Relaxed structures: P42/nmc Nb4O5(201) on Pnma SrY2O4(100)

1 cell of Nb4O5(201) on 2 of SrY2O4(100), with [010] along [010]; the film is strained by +2.5% and +1.8% in the plane and −1.6% along its normal. The learned potential PET-MAD placed the film on the substrate, for up to three pairs of terminations. DFT then relaxed up to 6 Å on each side of the interface, with the rest of the substrate held and the rest of the film rigid, and the same atoms of each slab alone.

The interface (40 Nb, 114 O, 16 Sr and 32 Y atoms), relaxed in r2SCAN+rVV10:
202
Lattice="6.8076 0 0 0 11.8885 0 0 0 46.08" pbc="T T F"
Sr 2.556 1.918 6.617
Sr 5.96 1.918 6.617
O 0.852 3.631 6.855
O 4.256 3.631 6.855
O 0.85 0.224 7.52
O 4.254 0.224 7.52
Y 2.552 4.655 8.075
Y 5.955 4.655 8.075
O 2.553 6.804 8.232
O 5.957 6.804 8.232
Y 2.554 10.604 8.239
Y 5.958 10.604 8.239
O 0.852 9.457 8.856
O 4.256 9.457 8.856
O 2.553 2.528 9.053
O 5.957 2.528 9.053
Y 0.852 7.282 9.515
Y 4.255 7.282 9.515
O 0.851 4.969 9.648
O 4.255 4.969 9.648
Y 0.852 1.358 9.71
Y 4.256 1.358 9.71
O 2.551 11.655 10.125
O 5.955 11.655 10.125
O 2.553 8.057 11.031
O 5.957 8.057 11.031
Sr 2.554 4.231 11.397
Sr 5.958 4.231 11.397
Sr 0.851 10.018 11.405
Sr 4.255 10.018 11.405
O 0.851 2.064 11.794
O 4.255 2.064 11.794
O 0.851 5.712 12.645
O 4.255 5.712 12.645
Y 2.553 1.329 13.135
Y 5.957 1.329 13.135
Y 2.553 7.259 13.141
Y 5.957 7.259 13.141
O 2.553 10.966 13.162
O 5.957 10.966 13.162
O 0.851 8.517 13.764
O 4.255 8.517 13.764
O 2.553 3.371 14.062
O 5.957 3.371 14.062
O 0.851 0.922 14.664
O 4.255 0.922 14.664
Y 0.851 4.63 14.686
Y 4.255 4.63 14.686
Y 0.851 10.559 14.692
Y 4.255 10.559 14.692
O 2.553 6.177 15.182
O 5.957 6.177 15.182
O 2.553 9.801 16.035
O 5.957 9.801 16.035
Sr 2.553 1.783 16.444
Sr 5.957 1.783 16.444
Sr 0.851 7.727 16.398
Sr 4.255 7.727 16.398
O 0.851 3.857 16.806
O 4.255 3.857 16.806
O 0.851 0.233 17.66
O 4.255 0.233 17.66
Y 2.553 4.615 18.15
Y 5.957 4.615 18.15
O 2.553 6.867 18.178
O 5.957 6.867 18.178
Y 2.553 10.574 18.156
Y 5.957 10.574 18.156
O 0.851 9.315 18.78
O 4.255 9.315 18.78
O 2.553 2.573 19.077
O 5.957 2.573 19.077
Y 0.851 1.315 19.701
Y 4.255 1.315 19.701
O 0.851 5.022 19.679
O 4.255 5.022 19.679
Y 0.851 7.273 19.707
Y 4.255 7.273 19.707
O 2.553 11.656 20.197
O 5.957 11.656 20.197
O 2.553 8.171 20.916
O 5.957 8.169 20.934
Sr 2.553 4.109 21.427
Sr 5.957 4.123 21.425
Sr 0.853 10.23 21.45
Sr 4.252 10.23 21.45
O 0.839 1.968 21.998
O 4.267 1.968 21.998
O 0.834 5.789 22.505
O 4.271 5.789 22.505
Y 2.553 7.325 22.901
Y 5.957 7.342 22.94
O 2.554 11.136 23.395
O 5.957 11.132 23.427
Y 2.553 1.474 23.541
Y 5.957 1.471 23.51
O 0.865 8.647 23.582
O 4.241 8.647 23.582
O 2.553 3.608 23.902
O 5.957 3.593 23.929
Y 0.843 4.731 24.61
Y 4.263 4.731 24.61
O 2.553 6.24 24.807
Y 0.866 10.687 24.841
Y 4.24 10.687 24.841
O 5.957 6.306 24.9
O 0.898 1.018 25.182
O 4.208 1.018 25.185
Sr 0.91 7.702 25.822
Sr 4.196 7.702 25.823
O 5.956 9.393 25.942
O 2.553 9.58 25.901
O 0.608 4.925 27.003
O 4.497 4.925 27.002
O 5.958 2.031 27.276
O 2.553 6.381 27.36
O 0.628 11.071 27.354
O 4.478 11.071 27.355
Nb 1.131 1.138 27.482
Nb 3.976 1.138 27.48
Nb 2.553 4.339 27.84
Nb 5.958 9.715 27.908
Nb 2.554 10.217 27.952
Nb 5.957 3.894 28.123
O 1.03 8.664 28.256
O 4.076 8.664 28.256
Nb 0.83 6.491 28.441
Nb 4.275 6.49 28.441
O 1.137 3.01 28.626
O 3.97 3.009 28.625
O 0.638 0.739 29.562
O 4.468 0.739 29.562
O 5.956 9.776 29.851
Nb 2.553 11.79 30.129
O 0.521 6.941 30.328
O 4.583 6.94 30.328
Nb 1.223 8.959 30.437
Nb 3.882 8.959 30.437
Nb 5.956 5.321 30.539
Nb 0.547 2.608 30.616
Nb 4.56 2.608 30.616
Nb 2.552 6.044 30.694
Nb 5.957 11.815 30.844
O 2.554 1.881 31.144
O 1.089 4.582 31.053
O 4.016 4.581 31.053
O 1.093 10.882 31.366
O 4.013 10.881 31.367
O 0.611 8.585 32.392
O 4.494 8.582 32.394
O 5.957 5.714 32.592
O 0.613 2.904 32.786
O 4.497 2.907 32.787
Nb 2.552 7.729 32.901
Nb 5.956 1.409 33.116
Nb 1.171 4.916 33.113
Nb 3.932 4.914 33.113
Nb 2.554 2.116 33.364
Nb 0.53 10.502 33.366
Nb 4.574 10.497 33.366
Nb 5.957 7.689 33.578
O 1.09 0.621 33.692
O 4.013 0.621 33.691
O 2.553 9.699 33.886
O 1.091 6.831 34.087
O 4.015 6.831 34.086
O 0.642 4.566 35.102
O 4.462 4.564 35.102
O 5.954 1.665 35.273
Nb 2.553 3.651 35.534
O 0.629 10.759 35.472
O 4.474 10.759 35.475
Nb 5.956 9.289 35.745
Nb 1.169 0.857 35.807
Nb 3.934 0.852 35.808
Nb 0.473 6.485 36.043
Nb 4.631 6.485 36.043
Nb 2.552 9.951 36.076
Nb 5.956 3.671 36.268
O 1.062 8.453 36.329
O 4.041 8.453 36.33
O 2.554 5.651 36.687
O 1.064 2.77 36.763
O 4.038 2.769 36.767
O 0.587 0.465 37.767
O 4.509 0.46 37.769
O 5.957 9.642 37.877
O 0.623 6.716 38.227
O 4.482 6.72 38.23
Nb 2.549 11.497 38.345
Nb 1.23 8.813 38.367
Nb 3.874 8.809 38.369
Nb 5.956 5.091 38.476
Nb 2.554 5.868 38.56
Nb 0.632 2.502 38.683
Nb 4.472 2.499 38.681
Nb 5.955 11.433 38.925
O 2.553 1.79 39.141
O 1.1 4.417 39.141
O 4.004 4.418 39.136
O 0.917 10.543 39.461
O 4.187 10.541 39.457

The strained slab of P42/nmc Nb4O5(201) alone (40 Nb and 50 O atoms), relaxed in r2SCAN+rVV10:
90
Lattice="6.8076 0 0 0 11.8885 0 0 0 25.6" pbc="T T F"
O 0.613 4.902 6.586
O 4.484 4.902 6.586
O 2.549 6.383 6.652
O 5.953 1.851 6.906
O 0.586 11.064 6.916
O 4.511 11.064 6.916
Nb 2.549 4.418 7.316
Nb 1.084 1.086 7.384
Nb 4.013 1.085 7.384
Nb 5.953 9.679 7.5
Nb 2.549 10.322 7.528
Nb 5.952 3.982 7.674
Nb 0.818 6.617 7.688
Nb 4.279 6.616 7.688
O 1.049 8.745 7.759
O 4.048 8.745 7.759
O 1.143 3.07 8.234
O 3.955 3.069 8.234
O 0.622 0.754 9.264
O 4.476 0.754 9.264
O 5.953 9.762 9.34
O 0.559 6.965 9.657
O 4.538 6.965 9.657
Nb 2.549 11.759 9.731
Nb 5.952 5.417 9.972
Nb 1.238 8.922 9.972
Nb 3.86 8.922 9.972
Nb 0.531 2.693 10.196
Nb 4.567 2.693 10.196
Nb 2.548 6.108 10.175
Nb 5.953 11.784 10.498
O 1.079 4.658 10.559
O 4.018 4.658 10.558
O 2.549 1.866 10.721
O 1.063 10.849 10.918
O 4.035 10.848 10.918
O 0.607 8.589 11.927
O 4.49 8.586 11.929
O 5.952 5.718 12.127
O 0.609 2.908 12.322
O 4.493 2.911 12.322
Nb 2.548 7.733 12.437
Nb 1.167 4.92 12.648
Nb 3.928 4.918 12.648
Nb 5.952 1.413 12.651
Nb 2.55 2.12 12.899
Nb 0.525 10.506 12.901
Nb 4.57 10.501 12.901
Nb 5.953 7.693 13.113
O 1.086 0.625 13.227
O 4.009 0.625 13.226
O 2.549 9.703 13.422
O 1.087 6.835 13.622
O 4.011 6.835 13.621
O 0.638 4.57 14.637
O 4.458 4.568 14.637
O 5.949 1.669 14.809
O 0.625 10.763 15.008
O 4.47 10.763 15.011
Nb 2.549 3.655 15.069
Nb 1.165 0.861 15.342
Nb 3.93 0.856 15.343
Nb 5.952 9.293 15.28
Nb 0.469 6.489 15.578
Nb 4.627 6.489 15.578
Nb 2.547 9.955 15.611
Nb 5.951 3.675 15.803
O 1.058 8.457 15.864
O 4.037 8.457 15.865
O 2.55 5.655 16.222
O 1.06 2.774 16.298
O 4.034 2.773 16.302
O 0.583 0.469 17.302
O 4.505 0.464 17.304
O 5.952 9.646 17.412
O 0.619 6.72 17.762
O 4.477 6.724 17.765
Nb 1.226 8.817 17.902
Nb 3.87 8.813 17.904
Nb 2.545 11.501 17.881
Nb 5.952 5.095 18.011
Nb 2.55 5.872 18.095
Nb 0.628 2.506 18.218
Nb 4.468 2.503 18.216
Nb 5.95 11.437 18.46
O 2.549 1.794 18.676
O 1.096 4.421 18.677
O 3.999 4.422 18.671
O 0.913 10.547 18.996
O 4.183 10.545 18.992
